Relaxed structures from a DFT study of SiH3CH3 adsorbed on Si-terminated tetragonal MoSi2(112)

They can include metastable forms and reference structures, such as a clean host or a free molecule. Learned potentials proposed many of the starting structures, and made any amorphous part.

A slab (CH6Mo24Si61), relaxed in rev-vdW-DF2 with the first 48 atoms held:
92
Lattice="12.8556 0 0 -3.222 9.6417 0 0 0 27.5" pbc="T T F"
Si 3.178 3.18 6
Si 9.606 3.18 6
Si -0.039 6.394 6
Si 6.389 6.394 6
Si 3.172 9.608 6
Si 9.6 9.608 6
Si 5.609 2.397 6.673
Si 12.036 2.397 6.673
Si 2.392 5.611 6.673
Si 8.82 5.611 6.673
Si -0.825 8.825 6.673
Si 5.603 8.825 6.673
Mo 1.581 1.583 7.321
Mo 8.009 1.583 7.321
Mo 4.793 4.797 7.321
Mo 11.22 4.797 7.321
Mo 1.576 8.011 7.321
Mo 8.004 8.011 7.321
Si 3.982 0.769 7.968
Si 10.41 0.769 7.968
Si 0.765 3.983 7.968
Si 7.193 3.983 7.968
Si 3.977 7.197 7.968
Si 10.404 7.197 7.968
Si 3.196 3.199 8.641
Si 9.624 3.199 8.641
Si -0.02 6.413 8.641
Si 6.407 6.413 8.641
Si 3.191 9.627 8.641
Si 9.619 9.627 8.641
Mo 5.597 2.385 9.289
Mo 12.024 2.385 9.289
Mo 2.38 5.599 9.289
Mo 8.808 5.599 9.289
Mo -0.836 8.813 9.289
Mo 5.591 8.813 9.289
Si 1.57 1.571 9.937
Si 7.997 1.571 9.937
Si 4.781 4.785 9.937
Si 11.209 4.785 9.937
Si 1.564 7.999 9.937
Si 7.992 7.999 9.937
Si 4 0.787 10.609
Si 10.428 0.787 10.609
Si 0.784 4.001 10.609
Si 7.212 4.001 10.609
Si 3.995 7.215 10.609
Si 10.423 7.215 10.609
Mo 3.188 3.189 11.262
Mo 9.616 3.189 11.263
Mo -0.028 6.403 11.263
Mo 6.402 6.404 11.268
Mo 3.183 9.618 11.262
Mo 9.61 9.616 11.263
Si 12.037 2.405 11.85
Si 2.389 5.617 11.848
Si 5.601 8.836 11.836
Si 5.608 2.403 11.854
Si 8.821 5.615 11.852
Si -0.824 8.831 11.852
Si 1.591 1.57 12.731
Si 8.02 1.575 12.73
Si 4.802 4.783 12.725
Si 11.231 4.785 12.731
Si 1.585 7.999 12.732
Si 8.021 7.999 12.721
Mo 4.025 0.808 13.167
Mo 10.453 0.809 13.168
Mo 0.808 4.021 13.169
Mo 7.235 4.021 13.17
Mo -2.409 7.236 13.168
Mo 4.017 7.235 13.158
Si 3.222 3.148 13.86
Si 9.65 3.15 13.862
Si 0.005 6.366 13.862
Si 6.425 6.357 13.868
Si 3.22 9.579 13.854
Si 9.643 9.578 13.861
Si -0.605 2.301 14.326
Si 5.82 2.301 14.336
Si 2.619 5.511 14.319
Si 9.036 5.515 14.329
Si -0.616 8.736 14.332
Si 5.827 8.717 14.299
H 2.226 8.127 16.377
H 5.275 8.553 16.7
H 4.522 6.359 17.365
C 2.578 8.371 17.391
H 2.478 9.457 17.538
Si 4.351 7.817 17.641
H 1.914 7.868 18.11
H 4.811 8.109 19.032

A slab (CH6Mo24Si61), relaxed in rev-vdW-DF2 with the first 48 atoms held:
92
Lattice="12.8556 0 0 -3.222 9.6417 0 0 0 27.5" pbc="T T F"
Si 3.178 3.18 6
Si 9.606 3.18 6
Si -0.039 6.394 6
Si 6.389 6.394 6
Si 3.172 9.608 6
Si 9.6 9.608 6
Si 5.609 2.397 6.673
Si 12.036 2.397 6.673
Si 2.392 5.611 6.673
Si 8.82 5.611 6.673
Si -0.825 8.825 6.673
Si 5.603 8.825 6.673
Mo 1.581 1.583 7.321
Mo 8.009 1.583 7.321
Mo 4.793 4.797 7.321
Mo 11.22 4.797 7.321
Mo 1.576 8.011 7.321
Mo 8.004 8.011 7.321
Si 3.982 0.769 7.968
Si 10.41 0.769 7.968
Si 0.765 3.983 7.968
Si 7.193 3.983 7.968
Si 3.977 7.197 7.968
Si 10.404 7.197 7.968
Si 3.196 3.199 8.641
Si 9.624 3.199 8.641
Si -0.02 6.413 8.641
Si 6.407 6.413 8.641
Si 3.191 9.627 8.641
Si 9.619 9.627 8.641
Mo 5.597 2.385 9.289
Mo 12.024 2.385 9.289
Mo 2.38 5.599 9.289
Mo 8.808 5.599 9.289
Mo -0.836 8.813 9.289
Mo 5.591 8.813 9.289
Si 1.57 1.571 9.937
Si 7.997 1.571 9.937
Si 4.781 4.785 9.937
Si 11.209 4.785 9.937
Si 1.564 7.999 9.937
Si 7.992 7.999 9.937
Si 4 0.787 10.609
Si 10.428 0.787 10.609
Si 0.784 4.001 10.609
Si 7.212 4.001 10.609
Si 3.995 7.215 10.609
Si 10.423 7.215 10.609
Mo 3.188 3.189 11.261
Mo 9.617 3.189 11.263
Mo -0.028 6.404 11.263
Mo 6.401 6.403 11.264
Mo 3.183 9.617 11.259
Mo 9.611 9.617 11.262
Si 5.602 8.834 11.844
Si 5.609 2.403 11.85
Si 12.037 2.404 11.851
Si 2.391 5.618 11.851
Si 8.82 5.616 11.851
Si -0.824 8.831 11.85
Si 1.591 1.571 12.73
Si 8.019 1.573 12.734
Si 4.801 4.784 12.728
Si 11.231 4.786 12.731
Si 1.586 7.999 12.732
Si 8.017 7.998 12.727
Mo 4.025 0.809 13.168
Mo 10.453 0.809 13.168
Mo 0.808 4.022 13.168
Mo 7.236 4.021 13.168
Mo -2.409 7.236 13.168
Mo 4.019 7.235 13.162
Si 3.22 9.582 13.847
Si 3.22 3.151 13.859
Si 9.649 3.152 13.862
Si 0.006 6.368 13.861
Si 6.429 6.36 13.864
Si 9.643 9.581 13.86
Si -0.61 2.306 14.328
Si 5.817 2.305 14.329
Si 2.611 5.516 14.328
Si 9.032 5.518 14.329
Si -0.622 8.739 14.328
Si 5.824 8.723 14.313
H 1.986 8.128 16.312
H 6.963 0.927 16.995
H 4.924 8.463 17.115
C 2.153 8.31 17.384
Si 3.763 9.231 17.669
H 1.3 8.889 17.769
H 2.166 7.336 17.895
H 4.003 9.446 19.128

A slab (CH6Mo24Si61), relaxed in rev-vdW-DF2 with the first 48 atoms held:
92
Lattice="12.8556 0 0 -3.222 9.6417 0 0 0 27.5" pbc="T T F"
Si 3.178 3.18 6
Si 9.606 3.18 6
Si -0.039 6.394 6
Si 6.389 6.394 6
Si 3.172 9.608 6
Si 9.6 9.608 6
Si 5.609 2.397 6.673
Si 12.036 2.397 6.673
Si 2.392 5.611 6.673
Si 8.82 5.611 6.673
Si -0.825 8.825 6.673
Si 5.603 8.825 6.673
Mo 1.581 1.583 7.321
Mo 8.009 1.583 7.321
Mo 4.793 4.797 7.321
Mo 11.22 4.797 7.321
Mo 1.576 8.011 7.321
Mo 8.004 8.011 7.321
Si 3.982 0.769 7.968
Si 10.41 0.769 7.968
Si 0.765 3.983 7.968
Si 7.193 3.983 7.968
Si 3.977 7.197 7.968
Si 10.404 7.197 7.968
Si 3.196 3.199 8.641
Si 9.624 3.199 8.641
Si -0.02 6.413 8.641
Si 6.407 6.413 8.641
Si 3.191 9.627 8.641
Si 9.619 9.627 8.641
Mo 5.597 2.385 9.289
Mo 12.024 2.385 9.289
Mo 2.38 5.599 9.289
Mo 8.808 5.599 9.289
Mo -0.836 8.813 9.289
Mo 5.591 8.813 9.289
Si 1.57 1.571 9.937
Si 7.997 1.571 9.937
Si 4.781 4.785 9.937
Si 11.209 4.785 9.937
Si 1.564 7.999 9.937
Si 7.992 7.999 9.937
Si 4 0.787 10.609
Si 10.428 0.787 10.609
Si 0.784 4.001 10.609
Si 7.212 4.001 10.609
Si 3.995 7.215 10.609
Si 10.423 7.215 10.609
Mo 3.19 3.189 11.267
Mo 9.616 3.189 11.262
Mo -0.029 6.403 11.265
Mo 6.4 6.402 11.262
Mo 3.183 9.617 11.262
Mo 9.611 9.617 11.262
Si 2.387 5.623 11.834
Si 5.605 8.832 11.85
Si 5.61 2.401 11.853
Si 12.034 2.404 11.851
Si 8.82 5.617 11.851
Si -0.824 8.83 11.851
Si 1.59 1.569 12.725
Si 8.021 1.571 12.729
Si 4.81 4.784 12.72
Si 11.23 4.785 12.732
Si 1.585 7.999 12.735
Si 8.014 7.997 12.731
Mo 4.025 0.807 13.168
Mo 10.452 0.808 13.169
Mo 0.806 4.02 13.166
Mo 7.235 4.022 13.169
Mo -2.409 7.236 13.167
Mo 4.021 7.236 13.162
Si 3.218 3.136 13.866
Si 9.65 3.151 13.86
Si 0.006 6.363 13.866
Si 6.431 6.364 13.862
Si 3.219 9.578 13.858
Si 9.643 9.578 13.86
Si -0.601 2.301 14.327
Si 5.826 2.299 14.332
Si 2.636 5.489 14.284
Si 9.033 5.518 14.329
Si -0.619 8.733 14.327
Si 5.816 8.727 14.328
H 1.97 8.144 16.288
H 2.738 5.26 16.922
H 4.576 6.793 17.244
C 2.014 7.909 17.363
Si 3.184 6.479 17.685
H 0.996 7.666 17.702
H 2.345 8.812 17.895
H 3.202 6.123 19.136

A slab (CH6Mo24Si61), relaxed in rev-vdW-DF2 with the first 48 atoms held:
92
Lattice="12.8556 0 0 -3.222 9.6417 0 0 0 27.5" pbc="T T F"
Si 3.178 3.18 6
Si 9.606 3.18 6
Si -0.039 6.394 6
Si 6.389 6.394 6
Si 3.172 9.608 6
Si 9.6 9.608 6
Si 5.609 2.397 6.673
Si 12.036 2.397 6.673
Si 2.392 5.611 6.673
Si 8.82 5.611 6.673
Si -0.825 8.825 6.673
Si 5.603 8.825 6.673
Mo 1.581 1.583 7.321
Mo 8.009 1.583 7.321
Mo 4.793 4.797 7.321
Mo 11.22 4.797 7.321
Mo 1.576 8.011 7.321
Mo 8.004 8.011 7.321
Si 3.982 0.769 7.968
Si 10.41 0.769 7.968
Si 0.765 3.983 7.968
Si 7.193 3.983 7.968
Si 3.977 7.197 7.968
Si 10.404 7.197 7.968
Si 3.196 3.199 8.641
Si 9.624 3.199 8.641
Si -0.02 6.413 8.641
Si 6.407 6.413 8.641
Si 3.191 9.627 8.641
Si 9.619 9.627 8.641
Mo 5.597 2.385 9.289
Mo 12.024 2.385 9.289
Mo 2.38 5.599 9.289
Mo 8.808 5.599 9.289
Mo -0.836 8.813 9.289
Mo 5.591 8.813 9.289
Si 1.57 1.571 9.937
Si 7.997 1.571 9.937
Si 4.781 4.785 9.937
Si 11.209 4.785 9.937
Si 1.564 7.999 9.937
Si 7.992 7.999 9.937
Si 4 0.787 10.609
Si 10.428 0.787 10.609
Si 0.784 4.001 10.609
Si 7.212 4.001 10.609
Si 3.995 7.215 10.609
Si 10.423 7.215 10.609
Mo 3.19 3.19 11.266
Mo 9.616 3.189 11.262
Mo -0.028 6.404 11.263
Mo 6.399 6.402 11.262
Mo 3.183 9.617 11.262
Mo 9.611 9.617 11.261
Si 2.388 5.622 11.839
Si 5.609 2.401 11.853
Si 12.035 2.403 11.851
Si 8.82 5.617 11.851
Si -0.824 8.83 11.852
Si 5.605 8.832 11.851
Si 1.589 1.57 12.727
Si 8.021 1.572 12.729
Si 4.809 4.785 12.722
Si 11.23 4.785 12.731
Si 1.586 8.001 12.734
Si 8.013 7.998 12.733
Mo 4.024 0.807 13.168
Mo 10.452 0.808 13.169
Mo 0.806 4.021 13.162
Mo 7.235 4.022 13.168
Mo -2.409 7.236 13.166
Mo 4.021 7.237 13.166
Si 3.215 3.142 13.866
Si 9.649 3.152 13.86
Si 0.005 6.365 13.862
Si 6.433 6.366 13.86
Si 3.219 9.582 13.856
Si 9.642 9.582 13.859
Si -0.608 2.311 14.33
Si 5.819 2.304 14.332
Si 2.62 5.502 14.298
Si 9.032 5.52 14.33
Si -0.63 8.74 14.33
Si 5.812 8.733 14.33
H 1.956 8.342 16.284
H 2.057 5.365 16.943
H -0.17 6.291 17.094
C 1.931 8.108 17.36
Si 1.218 6.397 17.642
H 2.959 8.171 17.745
H 1.325 8.877 17.861
H 1.188 6.054 19.096

A slab (CH6Mo24Si61), relaxed in rev-vdW-DF2 with the first 48 atoms held:
92
Lattice="12.8556 0 0 -3.222 9.6417 0 0 0 27.5" pbc="T T F"
Si 3.178 3.18 6
Si 9.606 3.18 6
Si -0.039 6.394 6
Si 6.389 6.394 6
Si 3.172 9.608 6
Si 9.6 9.608 6
Si 5.609 2.397 6.673
Si 12.036 2.397 6.673
Si 2.392 5.611 6.673
Si 8.82 5.611 6.673
Si -0.825 8.825 6.673
Si 5.603 8.825 6.673
Mo 1.581 1.583 7.321
Mo 8.009 1.583 7.321
Mo 4.793 4.797 7.321
Mo 11.22 4.797 7.321
Mo 1.576 8.011 7.321
Mo 8.004 8.011 7.321
Si 3.982 0.769 7.968
Si 10.41 0.769 7.968
Si 0.765 3.983 7.968
Si 7.193 3.983 7.968
Si 3.977 7.197 7.968
Si 10.404 7.197 7.968
Si 3.196 3.199 8.641
Si 9.624 3.199 8.641
Si -0.02 6.413 8.641
Si 6.407 6.413 8.641
Si 3.191 9.627 8.641
Si 9.619 9.627 8.641
Mo 5.597 2.385 9.289
Mo 12.024 2.385 9.289
Mo 2.38 5.599 9.289
Mo 8.808 5.599 9.289
Mo -0.836 8.813 9.289
Mo 5.591 8.813 9.289
Si 1.57 1.571 9.937
Si 7.997 1.571 9.937
Si 4.781 4.785 9.937
Si 11.209 4.785 9.937
Si 1.564 7.999 9.937
Si 7.992 7.999 9.937
Si 4 0.787 10.609
Si 10.428 0.787 10.609
Si 0.784 4.001 10.609
Si 7.212 4.001 10.609
Si 3.995 7.215 10.609
Si 10.423 7.215 10.609
Mo 3.188 3.188 11.263
Mo 9.616 3.19 11.262
Mo -0.028 6.403 11.263
Mo 6.4 6.403 11.262
Mo 3.183 9.617 11.263
Mo 9.613 9.617 11.269
Si 12.034 2.409 11.835
Si 2.393 5.619 11.849
Si 5.6 8.831 11.848
Si 5.609 2.403 11.852
Si 8.819 5.617 11.854
Si -0.824 8.829 11.852
Si 1.599 1.571 12.719
Si 8.018 1.57 12.731
Si 4.803 4.783 12.731
Si 11.231 4.788 12.73
Si 1.587 7.998 12.731
Si 8.014 7.996 12.724
Mo 4.024 0.808 13.168
Mo 10.45 0.807 13.158
Mo 0.809 4.022 13.168
Mo 7.237 4.022 13.168
Mo -2.409 7.235 13.171
Mo 4.019 7.235 13.17
Si 3.221 3.15 13.861
Si 9.653 3.15 13.855
Si 0.005 6.363 13.862
Si 6.433 6.361 13.86
Si 3.216 9.579 13.862
Si 9.635 9.569 13.869
Si -0.592 2.285 14.296
Si 5.819 2.306 14.332
Si 2.607 5.514 14.326
Si 9.033 5.514 14.336
Si -0.607 8.727 14.329
Si 5.833 8.722 14.318
H 8.721 1.646 16.399
H 11.765 2.126 16.651
H 7.862 9.542 17.283
C 9.093 1.867 17.411
Si 10.883 1.346 17.601
H 8.973 2.945 17.594
H 8.459 1.326 18.13
H 11.378 1.62 18.983
